Relaxed structures: Ru(0001) on HfO2(101) (tetragonal zirconia structure)

The metal film is strained to fit the substrate, and the learned potential PET-MAD placed it. DFT then relaxed the substrate's upper half and the film's two nearest planes, with the rest of the film rigid.

The substrate's slab alone (12 Hf and 24 O atoms), relaxed in r2SCAN+rVV10:
36
Lattice="0 -7.1372 0 6.2853 -3.5686 0 0 0 26.9143" pbc="T T F"
O 5.249 -9.108 5.5
O 5.249 -5.54 5.5
O 1.784 -7.182 5.749
O 1.784 -3.613 5.749
Hf 4.037 -7.074 6.448
Hf 0.816 -5.418 6.359
Hf 4.037 -3.506 6.448
Hf 0.816 -1.849 6.359
O 3.204 -8.916 7.045
O 3.204 -5.347 7.045
O 5.906 -7.262 7.266
O 5.906 -3.693 7.266
O 1.049 -5.47 8.417
O 1.049 -1.901 8.417
O 3.783 -7.137 8.719
O 3.783 -3.569 8.719
Hf 6.078 -7.137 9.303
Hf 2.936 -5.353 9.303
Hf 6.078 -3.569 9.303
Hf 2.936 -1.784 9.303
O 5.191 -8.934 9.901
O 5.195 -5.363 9.911
O 1.678 -7.229 10.177
O 1.677 -3.666 10.184
O 3.085 -5.439 11.349
O 3.082 -1.855 11.339
O 5.813 -7.158 11.564
O 5.831 -3.582 11.563
Hf 4.969 -5.341 12.147
Hf 4.941 -8.918 12.161
Hf 1.893 -7.189 12.243
Hf 1.89 -3.63 12.246
O 0.945 -5.395 12.873
O 0.935 -1.831 12.857
O 3.764 -7.252 13.095
O 3.779 -3.653 13.072

The substrate's slab alone (12 Hf and 24 O atoms), relaxed in r2SCAN+rVV10:
36
Lattice="0 -7.1372 0 6.2853 -3.5686 0 0 0 26.9143" pbc="T T F"
O 5.249 -9.108 5.5
O 5.249 -5.54 5.5
O 1.784 -7.182 5.749
O 1.784 -3.613 5.749
Hf 4.037 -7.074 6.448
Hf 0.816 -5.418 6.359
Hf 4.037 -3.506 6.448
Hf 0.816 -1.849 6.359
O 3.204 -8.916 7.045
O 3.204 -5.347 7.045
O 5.906 -7.262 7.266
O 5.906 -3.693 7.266
O 1.049 -5.47 8.417
O 1.049 -1.901 8.417
O 3.783 -7.137 8.719
O 3.783 -3.569 8.719
Hf 6.078 -7.137 9.303
Hf 2.936 -5.353 9.303
Hf 6.078 -3.569 9.303
Hf 2.936 -1.784 9.303
O 5.194 -8.926 9.901
O 5.194 -5.357 9.901
O 1.674 -7.254 10.186
O 1.674 -3.685 10.186
O 3.089 -5.475 11.343
O 3.089 -1.906 11.343
O 5.811 -7.138 11.559
O 5.811 -3.57 11.559
Hf 4.963 -8.871 12.152
Hf 1.898 -7.2 12.246
Hf 4.963 -5.303 12.152
Hf 1.898 -3.631 12.246
O 0.933 -5.398 12.861
O 0.933 -1.83 12.861
O 3.761 -7.31 13.096
O 3.761 -3.742 13.096

The strained film alone (28 Ru atoms), relaxed in r2SCAN+rVV10:
28
Lattice="0 -7.1372 0 6.2853 -3.5686 0 0 0 26.9143" pbc="T T F"
Ru 5.895 -9.913 15.222
Ru 4.997 -7.364 15.222
Ru 2.303 -6.854 15.222
Ru 4.099 -4.815 15.222
Ru 1.405 -4.305 15.222
Ru 3.201 -2.266 15.222
Ru 0.507 -1.756 15.222
Ru 6.199 -8.376 17.261
Ru 3.506 -7.866 17.261
Ru 0.812 -7.356 17.261
Ru 5.302 -5.827 17.261
Ru 2.608 -5.317 17.261
Ru 4.404 -3.278 17.261
Ru 1.71 -2.768 17.261
Ru 5.893 -9.913 19.376
Ru 4.995 -7.364 19.376
Ru 2.301 -6.854 19.376
Ru 4.097 -4.815 19.376
Ru 1.403 -4.305 19.376
Ru 3.199 -2.266 19.376
Ru 0.505 -1.756 19.376
Ru 6.192 -8.384 21.504
Ru 3.499 -7.874 21.504
Ru 0.805 -7.364 21.504
Ru 5.294 -5.835 21.504
Ru 2.601 -5.325 21.504
Ru 4.396 -3.286 21.504
Ru 1.703 -2.776 21.504
